Relaxed structures: Pnma La2TiO5(100) on F-43m ScPtSb(110)

2 cells of La2TiO5(100) on 3 of ScPtSb(110), with [010] along [1-1-2]; the film is strained by −1.0% and −3.5% in the plane and +2.2% along its normal. The learned potential PET-MAD placed the film on the substrate, for up to three pairs of terminations. DFT then relaxed up to 6 Å on each side of the interface, with the rest of the substrate held and the rest of the film rigid, and the same atoms of each slab alone.

The interface (32 La, 80 O, 30 Pt, 30 Sb, 30 Sc and 16 Ti atoms), relaxed in r2SCAN+rVV10:
218
Lattice="4.482 6.3384 0 -8.9639 6.3384 0 0 0 57.6" pbc="T T F"
Sb -6.72 6.236 6.878
Sb -2.238 6.236 6.878
Sb 2.244 6.236 6.878
Pt 0.001 1.497 7.24
Sc -2.238 3.084 7.158
Pt -4.481 7.836 7.24
Pt 0.001 7.836 7.24
Sc -6.72 9.422 7.158
Sc -2.238 9.422 7.158
Sb -4.482 3.183 9.31
Sb 0 3.183 9.31
Pt -2.244 4.739 9.307
Pt 2.238 4.739 9.307
Sc -4.481 6.318 9.29
Sc 0.001 6.318 9.29
Sb -4.482 9.521 9.31
Pt -2.244 11.078 9.307
Sc -4.481 12.657 9.29
Pt 0 1.585 11.542
Sc -2.241 3.169 11.542
Sc 2.241 3.169 11.542
Sb -6.723 6.338 11.542
Sb -2.241 6.338 11.542
Sb 2.241 6.338 11.542
Pt -4.482 7.923 11.542
Pt 0 7.923 11.542
Sc -2.241 9.508 11.542
Sc 0 0 13.783
Sb -4.482 3.169 13.783
Sb 0 3.169 13.783
Pt -6.723 4.754 13.783
Pt -2.241 4.754 13.783
Pt 2.241 4.754 13.783
Sc -4.482 6.338 13.783
Sc 0 6.338 13.783
Sb -4.482 9.508 13.783
Pt 0 1.585 16.024
Sc -2.241 3.169 16.024
Sc 2.241 3.169 16.024
Sb -6.723 6.338 16.024
Sb -2.241 6.338 16.024
Sb 2.241 6.338 16.024
Pt -4.482 7.923 16.024
Pt 0 7.923 16.024
Sc -2.241 9.508 16.024
Sc 0 0 18.265
Sb -4.482 3.169 18.265
Sb 0 3.169 18.265
Pt -6.723 4.754 18.265
Pt -2.241 4.754 18.265
Pt 2.241 4.754 18.265
Sc -4.482 6.338 18.265
Sc 0 6.338 18.265
Sb -4.482 9.508 18.265
Pt 0 1.585 20.506
Sc -2.241 3.169 20.506
Sc 2.241 3.169 20.506
Sb -6.723 6.338 20.506
Sb -2.241 6.338 20.506
Sb 2.241 6.338 20.506
Pt -4.482 7.923 20.506
Pt 0 7.923 20.506
Sc -2.241 9.508 20.506
Sb -4.485 3.177 22.724
Pt -2.232 4.747 22.714
Pt -6.732 4.768 22.733
Sc -4.487 6.337 22.72
Sc 0.012 6.326 22.741
Sb -4.498 9.533 22.716
Sb 0.018 3.157 22.76
Pt 2.237 4.772 22.792
Sc 4.468 6.343 22.767
Sc -2.236 3.134 24.934
Sb -2.256 6.357 24.912
Pt -4.502 7.938 24.871
Pt 0.005 7.895 24.903
Sc -2.252 9.489 24.944
Pt 0.01 1.553 24.99
Sb -6.753 6.368 24.975
Sc 2.245 3.21 25.087
Sb 2.265 6.341 25.083
Pt -2.29 4.623 26.945
Sc -4.524 6.216 26.985
Pt -2.228 10.963 27.036
Sc -0.132 6.285 27.148
Sb -4.478 9.455 27.244
Sb 0 3.155 27.296
Pt 2.275 4.886 27.311
Sb 0.039 9.347 27.287
Sc -8.874 6.329 27.408
O -4.367 6.437 28.867
O -0.954 6.416 28.921
O 0.245 0.493 29.383
O 2.615 4.266 29.502
La -2.72 7.757 29.704
La -1.608 2.189 30.15
La -4.841 4.589 30.077
La 0.625 5.35 30.262
Ti -8.006 6.643 31.007
Ti -5.742 9.898 30.997
O -4.213 8.832 31.348
O -1.354 9.045 31.274
O -6.46 5.607 31.405
O -3.457 6.047 31.392
O -0.776 3.912 31.458
O 1.513 7.176 31.459
O -6.828 8.238 31.457
O -3.311 3.418 31.559
O -4.529 11.418 31.652
O -0.313 1.275 31.983
O -0.924 6.478 32.004
O 1.984 4.405 32.117
Ti -2.16 5.026 32.21
Ti 0.013 8.162 32.155
La -5.111 7.091 32.852
La -2.839 10.175 32.902
La 0.694 2.932 33.361
La 2.965 6.101 33.38
O -0.197 8.433 33.919
O -2.384 5.042 33.987
O -5.772 5.176 34.293
O -3.543 8.299 34.31
O -6.576 8.09 34.487
O -4.312 11.237 34.53
O -0.751 1.6 34.85
O 1.49 4.769 34.85
La -4.105 3.97 35.454
La -1.864 7.139 35.454
La -7.276 6.201 35.898
La -5.035 9.37 35.898
Ti -1.095 1.8 36.601
Ti 1.146 4.969 36.601
O -3.139 5.666 36.814
O -0.898 8.835 36.814
O -2.554 2.854 37.024
O -0.313 6.023 37.024
O 0.012 3.43 37.092
O 2.253 6.599 37.092
O -5.587 5.017 37.329
O -3.346 8.186 37.329
O -5.914 7.608 37.401
O -3.673 10.777 37.401
O 0.222 0.913 37.601
O 2.463 4.082 37.601
Ti -4.446 6.56 37.817
Ti -2.205 9.73 37.817
La -1.676 4.619 38.525
La 0.565 7.788 38.525
La 1.493 2.385 38.962
La 3.734 5.554 38.962
O -4.094 6.342 39.564
O -1.853 9.511 39.564
O -3.163 3.295 39.933
O -0.922 6.465 39.933
O -0.179 3.569 40.107
O 2.062 6.738 40.107
O -8.209 6.858 40.475
O -5.968 10.027 40.475
La -4.837 4.481 41.075
La -2.596 7.65 41.075
La -1.665 2.248 41.517
La 0.576 5.417 41.517
Ti -7.868 6.632 42.224
Ti -5.627 9.801 42.224
O -3.563 5.952 42.43
O -1.322 9.121 42.43
O -6.39 5.598 42.636
O -4.149 8.767 42.636
O -6.716 8.187 42.715
O -4.475 11.356 42.715
O -3.353 3.434 42.949
O -1.112 6.603 42.949
O -0.788 4.011 43.023
O 1.453 7.18 43.023
O -0.201 1.2 43.23
O 2.04 4.369 43.23
Ti -2.254 5.061 43.438
Ti -0.013 8.23 43.438
La -5.029 7 44.142
La -2.788 10.169 44.142
La 0.764 2.897 44.585
La 3.005 6.067 44.585
O -2.604 5.277 45.186
O -0.363 8.446 45.186
O -5.781 5.151 45.553
O -3.54 8.32 45.553
O -6.533 8.071 45.775
O -4.292 11.24 45.775
O -1.03 1.757 46.059
O 1.211 4.926 46.059
La -4.066 3.952 46.691
La -1.825 7.121 46.691
La -7.178 6.154 47.222
La -4.937 9.323 47.222
Ti -1.198 1.844 47.827
Ti 1.042 5.013 47.827
O -3.028 5.599 47.998
O -0.787 8.769 47.998
O -0.057 3.413 48.226
O 2.184 6.582 48.226
O -2.61 2.903 48.453
O -5.516 4.987 48.466
O -0.369 6.072 48.453
O -3.275 8.157 48.466
O 0.208 0.896 48.704
O 2.449 4.065 48.704
O -5.896 7.634 48.863
O -3.655 10.803 48.863
Ti -4.303 6.51 49.073
Ti -2.062 9.68 49.073
La -1.666 4.662 49.834
La 0.575 7.831 49.834
La 1.326 2.523 50.017
La 3.567 5.692 50.017
O -3.64 6.054 50.586
O -1.399 9.224 50.586
O -1.749 1.308 50.737
O 0.492 4.477 50.737

The strained slab of Pnma La2TiO5(100) alone (32 La, 80 O and 16 Ti atoms), relaxed in r2SCAN+rVV10:
128
Lattice="4.482 6.3384 0 -8.9639 6.3384 0 0 0 35.84" pbc="T T F"
O -2.454 5.266 7.534
O 0.14 0.966 7.59
O 2.46 4.248 7.59
O 0.394 8.002 7.775
La -4.571 4.494 8.228
La -2.434 7.516 8.227
La -1.723 2.24 8.414
La 0.639 5.584 8.412
Ti -8.025 6.812 9.053
Ti -5.774 9.997 9.053
O -6.398 5.715 9.213
O -4.195 8.832 9.215
O -1.334 9.226 9.478
O -0.721 4.039 9.64
O -6.836 8.362 9.611
O -3.584 6.064 9.742
O -4.525 11.483 9.676
O -3.278 3.485 9.951
O -1.051 6.635 9.951
O 1.559 7.181 9.956
O -0.296 1.346 10.172
O 1.959 4.535 10.172
Ti 0.056 8.241 10.318
Ti -2.14 5.041 10.393
La -5.205 7.205 10.945
La -2.856 10.298 10.939
La 0.682 3.047 11.485
La 3.014 6.151 11.55
O -0.224 8.442 12.075
O -2.15 5.05 12.167
O -5.763 5.251 12.355
O -3.548 8.382 12.355
O -6.595 8.186 12.641
O -4.255 11.284 12.654
O -0.743 1.681 12.966
O 1.498 4.85 12.966
La -4.097 4.051 13.57
La -1.856 7.221 13.57
La -7.268 6.282 14.014
La -5.027 9.451 14.014
Ti -1.087 1.881 14.717
Ti 1.154 5.05 14.717
O -3.131 5.747 14.93
O -0.89 8.916 14.93
O -2.546 2.935 15.14
O -0.305 6.104 15.14
O 0.02 3.511 15.208
O 2.261 6.68 15.208
O -5.58 5.098 15.445
O -3.339 8.268 15.445
O -5.907 7.689 15.517
O -3.666 10.858 15.517
O 0.23 0.994 15.717
O 2.471 4.163 15.717
Ti -4.438 6.642 15.933
Ti -2.197 9.811 15.933
La -1.668 4.7 16.641
La 0.573 7.87 16.641
La 1.5 2.466 17.078
La 3.741 5.635 17.078
O -4.086 6.423 17.68
O -1.845 9.592 17.68
O -3.156 3.377 18.049
O -0.915 6.546 18.049
O -0.171 3.65 18.223
O 2.07 6.819 18.223
O -8.201 6.939 18.591
O -5.96 10.108 18.591
La -4.83 4.562 19.191
La -2.589 7.731 19.191
La -1.657 2.329 19.633
La 0.584 5.498 19.633
Ti -7.86 6.713 20.34
Ti -5.619 9.883 20.34
O -3.555 6.033 20.546
O -1.314 9.202 20.546
O -6.383 5.679 20.752
O -6.708 8.268 20.831
O -4.142 8.848 20.752
O -4.467 11.437 20.831
O -3.345 3.515 21.065
O -0.78 4.093 21.14
O -1.104 6.684 21.065
O 1.461 7.262 21.14
O -0.193 1.281 21.346
O 2.047 4.45 21.346
Ti -2.246 5.142 21.554
Ti -0.005 8.312 21.554
La -5.022 7.081 22.258
La -2.781 10.251 22.258
La 0.772 2.979 22.701
La 3.013 6.148 22.701
O -2.596 5.358 23.302
O -0.355 8.527 23.302
O -5.774 5.232 23.669
O -3.533 8.402 23.669
O -6.526 8.152 23.891
O -4.285 11.321 23.891
O -1.022 1.838 24.175
O 1.219 5.008 24.175
La -4.058 4.033 24.807
La -1.817 7.202 24.807
La -7.17 6.235 25.338
La -4.929 9.404 25.338
Ti -1.191 1.925 25.943
Ti 1.05 5.094 25.943
O -3.02 5.681 26.114
O -0.779 8.85 26.114
O -0.049 3.494 26.342
O 2.192 6.664 26.342
O -2.603 2.984 26.569
O -5.508 5.069 26.582
O -0.362 6.153 26.569
O -3.267 8.238 26.582
O 0.216 0.977 26.82
O 2.457 4.146 26.82
O -5.888 7.715 26.979
O -3.647 10.885 26.979
Ti -4.295 6.592 27.189
Ti -2.055 9.761 27.189
La -1.658 4.743 27.95
La 0.583 7.912 27.95
La 1.333 2.604 28.133
La 3.574 5.773 28.133
O -3.632 6.136 28.702
O -1.391 9.305 28.702
O -1.741 1.389 28.853
O 0.5 4.558 28.853
